Relaxed structures from a DFT study of HfCl4 adsorbed on hydroxylated monoclinic ZrO2(-111), with 4.5 bridging OH per nm²

They can include metastable forms and reference structures, such as a clean host or a free molecule. Learned potentials proposed many of the starting structures, and made any amorphous part.

A slab (Cl4H12HfO78Zr36), relaxed in r2SCAN+rVV10 with the first 45 atoms held:
131
Lattice="11.9703 0 0 -4.9808 11.1149 0 0 0 31" pbc="T T F"
H 0.136 2.003 5.001
H 6.455 5.707 5.001
H 0.808 9.414 5
H 7.439 2.711 5.131
H 1.79 6.416 5.131
H -3.862 10.115 5.135
O -0.314 2.757 5.399
O 6.005 6.461 5.4
O 0.357 10.167 5.4
O 7.946 3.331 5.665
O 2.297 7.037 5.664
O -3.355 10.739 5.665
O 10.665 0.424 6.316
O 5.014 4.129 6.315
O -0.636 7.834 6.316
O 4.149 0.677 6.63
O 8.146 0.699 6.563
Zr 9.684 2.355 6.648
O -1.501 4.382 6.631
O 2.496 4.404 6.561
Zr 4.033 6.059 6.648
O -3.155 8.109 6.562
O 4.819 8.087 6.63
Zr -1.617 9.764 6.647
Zr 3.741 2.632 7.046
Zr -1.91 6.337 7.046
Zr 4.411 10.042 7.046
Zr 6.226 0.108 7.101
Zr 0.575 3.813 7.1
Zr 6.894 7.518 7.101
O 1.75 2.014 7.175
O 8.07 5.719 7.178
O 2.42 9.424 7.178
Zr 0.501 0.4 7.405
Zr 6.821 4.106 7.405
Zr 1.17 7.811 7.405
O 5.89 2.14 7.743
O 0.24 5.845 7.743
O 6.559 9.55 7.743
O -0.659 2.231 8.026
O 5.661 5.936 8.027
O 0.011 9.641 8.027
O 8.57 3.07 8.241
O 2.919 6.775 8.241
O -2.731 10.48 8.24
O 3.801 3.019 8.975
O -1.86 6.704 8.986
O 4.469 10.429 8.997
O 6.693 0.193 9.316
O 1.018 3.902 9.306
O 7.352 7.591 9.328
O 0.235 0.315 9.542
O 6.571 4.018 9.547
O 0.914 7.732 9.544
Zr 5.565 2.026 9.837
Zr -0.092 5.74 9.84
Zr 6.218 9.448 9.87
O 4.247 0.466 10.001
O 4.918 7.876 10.017
O -1.407 4.165 10.06
Zr -0.275 2.333 10.161
Zr 6.041 6.037 10.177
Zr 0.391 9.754 10.167
Zr -2.681 10.966 10.245
Zr 8.621 3.536 10.286
Zr 2.97 7.271 10.258
O 9.747 1.727 10.44
O 4.092 5.439 10.407
O -1.561 9.133 10.404
Zr 8.441 0.15 10.604
Zr 2.773 3.875 10.556
Zr -2.879 7.569 10.581
O 1.783 1.882 10.844
O 8.11 5.539 10.923
O 2.457 9.299 10.897
O 7.294 1.987 11.113
O 1.651 5.705 11.089
O -3.995 9.406 11.095
O 4.534 2.903 11.407
O -1.113 6.606 11.426
O 5.214 10.302 11.488
O -0.227 2.798 12.205
O 6.089 6.524 12.198
O 0.451 10.245 12.177
O 3.34 7.356 12.381
O -2.307 11.073 12.369
O 8.983 3.576 12.551
O 2.446 3.758 12.648
O 8.167 0.103 12.728
O -3.225 7.461 12.674
Zr 1.562 1.756 12.995
Zr 2.174 9.193 13.034
Zr 7.828 5.48 13.055
O 0.24 0.178 13.178
O 0.938 7.586 13.233
Zr 7.656 2.054 13.349
Zr 4.551 3.269 13.343
O 6.56 3.877 13.292
Zr 2.147 5.806 13.301
Zr -3.56 9.497 13.298
Zr -1.072 7.004 13.357
Zr 5.287 10.672 13.483
O 5.741 1.471 13.703
O -1.484 8.94 13.74
Zr -1.175 3.678 13.779
O 0.181 5.228 13.752
O 4.173 5.231 13.77
Zr 4.967 7.26 13.786
O 6.481 8.91 13.797
Zr -0.697 10.957 13.773
O 3.312 1.768 14.116
O -2.333 5.486 14.087
O 3.993 9.16 14.077
O 9.647 1.586 14.309
O 0.527 2.591 14.62
O 1.002 9.965 14.688
O 6.692 6.29 14.751
O 3.014 6.86 15.01
O -2.686 10.539 14.984
H 7.178 6.746 15.444
H 1.516 10.337 15.43
H 1.798 0.092 15.47
O 7.678 2.47 15.527
H 2.589 7.596 15.467
H 0.678 2.549 15.566
H 6.893 2.732 16.016
Cl 6.219 11.105 16.296
Hf 9.292 1.546 16.423
Cl -1.425 3.751 16.401
Cl 2.943 10.706 16.828
Cl 8.962 2.166 18.688

A slab (H12O78Zr36), relaxed in r2SCAN+rVV10 with the first 45 atoms held:
126
Lattice="11.9703 0 0 -4.9808 11.1149 0 0 0 27" pbc="T T F"
H 0.136 2.003 5.001
H 6.455 5.707 5.001
H 0.808 9.414 5
H 7.439 2.711 5.131
H 1.79 6.416 5.131
H -3.862 10.115 5.135
O -0.314 2.757 5.399
O 6.005 6.461 5.4
O 0.357 10.167 5.4
O 7.946 3.331 5.665
O 2.297 7.037 5.664
O -3.355 10.739 5.665
O 10.665 0.424 6.316
O 5.014 4.129 6.315
O -0.636 7.834 6.316
O 4.149 0.677 6.63
O 8.146 0.699 6.563
Zr 9.684 2.355 6.648
O -1.501 4.382 6.631
O 2.496 4.404 6.561
Zr 4.033 6.059 6.648
O -3.155 8.109 6.562
O 4.819 8.087 6.63
Zr -1.617 9.764 6.647
Zr 3.741 2.632 7.046
Zr -1.91 6.337 7.046
Zr 4.411 10.042 7.046
Zr 6.226 0.108 7.101
Zr 0.575 3.813 7.1
Zr 6.894 7.518 7.101
O 1.75 2.014 7.175
O 8.07 5.719 7.178
O 2.42 9.424 7.178
Zr 0.501 0.4 7.405
Zr 6.821 4.106 7.405
Zr 1.17 7.811 7.405
O 5.89 2.14 7.743
O 0.24 5.845 7.743
O 6.559 9.55 7.743
O -0.659 2.231 8.026
O 5.661 5.936 8.027
O 0.011 9.641 8.027
O 8.57 3.07 8.241
O 2.919 6.775 8.241
O -2.731 10.48 8.24
O 3.806 3.005 8.982
O -1.852 6.711 8.992
O 4.456 10.403 8.991
O 6.684 0.188 9.321
O 1.029 3.903 9.309
O 7.349 7.608 9.328
O 0.233 0.307 9.54
O 0.921 7.727 9.543
O 6.558 4.019 9.55
Zr -0.107 5.739 9.832
Zr 6.232 9.446 9.848
Zr 5.566 2.027 9.855
O 4.249 0.466 10.026
O -1.404 4.171 10.029
O 4.921 7.872 10.057
Zr -0.29 2.333 10.165
Zr 6.049 6.04 10.2
Zr 0.387 9.745 10.174
Zr 8.612 3.554 10.263
Zr 2.985 7.275 10.27
Zr -2.682 10.961 10.257
O 9.733 1.723 10.405
O 4.078 5.437 10.44
O -1.561 9.137 10.403
Zr 2.781 3.843 10.542
Zr 8.419 0.156 10.592
Zr -2.874 7.571 10.595
O 1.769 1.862 10.861
O 8.127 5.576 10.864
O 2.442 9.272 10.912
O 7.294 1.992 11.111
O 1.643 5.706 11.099
O -3.996 9.406 11.114
O 4.539 2.903 11.442
O 5.204 10.312 11.434
O -1.049 6.639 11.454
O -0.243 2.802 12.188
O 6.106 6.442 12.217
O 0.427 10.202 12.204
O 8.959 3.644 12.4
O -2.313 11.068 12.396
O 3.281 7.364 12.489
O 2.428 3.725 12.616
O 8.069 0.053 12.686
O -3.194 7.448 12.674
Zr 1.503 1.765 13.013
Zr 7.848 5.464 13.03
Zr 2.173 9.197 13.07
Zr 2.061 5.727 13.181
O 0.262 0.173 13.269
Zr 7.717 2.078 13.342
O 6.54 3.865 13.286
Zr -3.528 9.489 13.332
Zr 4.543 3.309 13.39
Zr -1.052 6.952 13.408
Zr 5.246 10.682 13.376
O 0.985 7.546 13.577
O 5.77 1.49 13.787
O 9.816 1.516 13.795
Zr -1.367 3.52 13.782
O 0.176 5.137 13.799
O -1.471 8.911 13.818
O 6.496 8.925 13.785
Zr -0.691 10.986 13.787
Zr 5.051 7.326 13.893
O 3.929 5.264 13.982
O 3.288 1.808 14.117
O -2.303 5.452 14.111
O 3.962 9.205 14.121
O 6.828 6.269 14.679
O 0.379 2.55 14.757
O 1.008 10.039 14.781
O 8.625 3.141 15.026
O -2.631 10.573 15.024
H 0.899 3.164 15.286
H 0.762 9.283 15.326
H 1.899 0.209 15.427
H 8.179 3.887 15.441
H 6.83 6.32 15.637
O 4.691 7.232 15.871
H 4.31 8.036 16.235
